Relaxed structures: Im-3m Nb(110) on R-3m CaCN2(01-12)

8 cells of Nb(110) on 3 of CaCN2(01-12), with [001] along [20-2-1]; the film is strained by +0.0% and −3.6% in the plane and +3.1% along its normal. The learned potential PET-MAD placed the film on the substrate, for up to three pairs of terminations. DFT then relaxed up to 6 Å on each side of the interface, with the rest of the substrate held and the rest of the film rigid, and the same atoms of each slab alone.

The interface (C21Ca21N42Nb40), relaxed in r2SCAN+rVV10:
124
Lattice="3.6669 5.3789 0 -7.3338 5.3789 0 0 0 44.8" pbc="T T F"
N -1.832 1.681 7.242
N -5.499 7.06 7.242
N -1.832 7.06 7.242
C -5.498 5.9 7.607
C -1.831 5.9 7.607
C 1.836 5.9 7.607
Ca -3.663 3.148 7.684
Ca 0.003 3.148 7.684
Ca -3.663 8.527 7.684
N -5.497 4.724 7.997
N -1.83 4.724 7.997
N 1.837 4.724 7.997
N -3.667 2.966 10.084
N 0 2.966 10.084
N -3.667 8.344 10.084
C 0 1.831 10.545
Ca -5.499 4.524 10.504
Ca -1.832 4.524 10.504
Ca 1.835 4.524 10.504
C -3.667 7.21 10.545
C 0 7.21 10.545
N 0.001 0.696 11.006
N -3.666 6.075 11.006
N 0.001 6.075 11.006
N -5.5 4.2 12.964
N -1.833 4.2 12.964
N 1.834 4.2 12.964
Ca 0 0.379 13.449
C -1.833 3.069 13.449
C 1.834 3.069 13.449
Ca -3.667 5.758 13.449
Ca 0 5.758 13.449
C -1.833 8.448 13.449
N -1.833 1.938 13.933
N -5.5 7.317 13.933
N -1.833 7.317 13.933
N 0 0.071 15.884
N -3.667 5.449 15.884
N 0 5.449 15.884
Ca -1.833 1.629 16.368
C -3.667 4.319 16.368
C 0 4.319 16.368
Ca -5.5 7.008 16.368
Ca -1.833 7.008 16.368
C -3.667 9.697 16.368
N -3.667 3.188 16.852
N 0 3.188 16.852
N -3.667 8.567 16.852
N -5.5 6.699 18.803
N -1.833 6.699 18.803
N 1.833 6.699 18.803
Ca -3.667 2.879 19.287
Ca 0 2.879 19.287
C -5.5 5.569 19.287
C -1.833 5.569 19.287
C 1.834 5.569 19.287
Ca -3.667 8.258 19.287
N -5.5 4.438 19.771
N -1.833 4.438 19.771
N 1.833 4.438 19.771
N 0.007 2.587 21.733
N -0.001 7.944 21.723
N -3.681 7.987 21.72
C -0.027 1.45 22.198
Ca -5.504 4.147 22.204
Ca 1.834 4.122 22.2
Ca -1.844 4.176 22.178
C 0.031 6.816 22.207
C -3.686 6.852 22.192
N -0.054 0.316 22.666
N -3.693 5.722 22.664
N 0.056 5.682 22.684
N -1.868 3.889 24.514
N -1.882 9.289 24.593
Ca -0.004 0.164 25.125
C -1.926 2.797 25.058
Ca -0.002 5.374 25.143
Ca -3.692 5.458 25.139
C -1.826 8.172 25.087
N -1.783 7.027 25.55
N -1.958 1.681 25.582
N 1.915 3.98 25.575
N -5.518 6.919 26.027
C 1.913 2.844 26.235
Nb -2.31 1.697 27.82
Nb 2.196 4.369 27.842
Nb -1.523 6.982 27.799
Nb 0.39 1.645 28.002
Nb -4.296 7.026 27.966
Nb -3.263 4.288 28.247
Nb -2.339 9.635 28.194
Nb -0.582 4.372 28.261
Nb 1.311 2.985 30.377
Nb -5.182 5.671 30.424
Nb -2.411 5.686 30.41
Nb 0.386 5.685 30.359
Nb 3.118 5.676 30.391
Nb -0.552 8.332 30.398
Nb -3.306 8.354 30.391
Nb -1.432 2.968 30.45
Nb 0.363 1.633 32.792
Nb -3.304 4.323 32.792
Nb -0.554 4.323 32.792
Nb 2.196 4.323 32.792
Nb -4.221 7.012 32.792
Nb -1.47 7.012 32.792
Nb 1.28 7.012 32.792
Nb -2.387 9.701 32.792
Nb -1.472 2.977 35.197
Nb 1.278 2.977 35.197
Nb -5.139 5.666 35.197
Nb -2.389 5.666 35.197
Nb 0.361 5.666 35.197
Nb 3.111 5.666 35.197
Nb -3.306 8.355 35.197
Nb -0.556 8.356 35.197
Nb 0.361 1.631 37.479
Nb -3.306 4.32 37.479
Nb -0.556 4.32 37.479
Nb 2.194 4.32 37.479
Nb -4.223 7.01 37.479
Nb -1.472 7.01 37.479
Nb 1.278 7.01 37.479
Nb -2.389 9.699 37.479

The strained slab of Im-3m Nb(110) alone (Nb40), relaxed in r2SCAN+rVV10:
40
Lattice="3.6669 5.3789 0 -7.3338 5.3789 0 0 0 22.4" pbc="T T F"
Nb 0.347 1.621 6.517
Nb -3.32 4.311 6.517
Nb -0.57 4.311 6.517
Nb 2.181 4.311 6.517
Nb -4.236 7 6.517
Nb -1.486 7 6.517
Nb 1.264 7 6.517
Nb -2.403 9.69 6.517
Nb -1.486 2.966 8.816
Nb 1.265 2.966 8.816
Nb -5.152 5.656 8.816
Nb -2.402 5.656 8.816
Nb 0.348 5.656 8.816
Nb 3.098 5.656 8.816
Nb -3.319 8.345 8.816
Nb -0.569 8.345 8.816
Nb 0.348 1.622 11.197
Nb -3.319 4.311 11.197
Nb -0.569 4.311 11.197
Nb 2.182 4.311 11.197
Nb -4.236 7 11.197
Nb -1.485 7 11.197
Nb 1.265 7 11.197
Nb -2.402 9.69 11.197
Nb -1.487 2.965 13.602
Nb 1.263 2.965 13.602
Nb -5.154 5.654 13.602
Nb -2.404 5.654 13.602
Nb 0.346 5.654 13.602
Nb 3.096 5.654 13.602
Nb -3.321 8.344 13.602
Nb -0.571 8.344 13.602
Nb 0.346 1.619 15.885
Nb -3.321 4.308 15.885
Nb -0.571 4.308 15.885
Nb 2.179 4.308 15.885
Nb -4.238 6.998 15.885
Nb -1.487 6.998 15.885
Nb 1.263 6.998 15.885
Nb -2.404 9.687 15.885
